Relaxed surfaces of LiB (R-3m)

Miller indices refer to the conventional cell with roughly a = 3.0 Å, c = 16.2 Å. A slab's termination, or an adsorbate's site, needn't be the most stable one. Unless it was free, the lattice is the bulk crystal's, which may come from another functional.

A (0001) slab (6 B and 6 Li atoms), relaxed in r2SCAN+D4:
12
Lattice="3.0512 0 0 -1.5256 2.6424 0 0 0 27.5956" pbc="T T F"
Li 0 0 6.887
B 1.526 0.881 8.204
B 0 1.762 8.205
Li 0 0 9.591
Li 0 1.762 12.415
B 0 0 13.797
B 1.526 0.881 13.798
Li 0 1.762 15.181
Li 1.526 0.881 18.005
B 0 0 19.392
B 0 1.762 19.391
Li 1.526 0.881 20.709
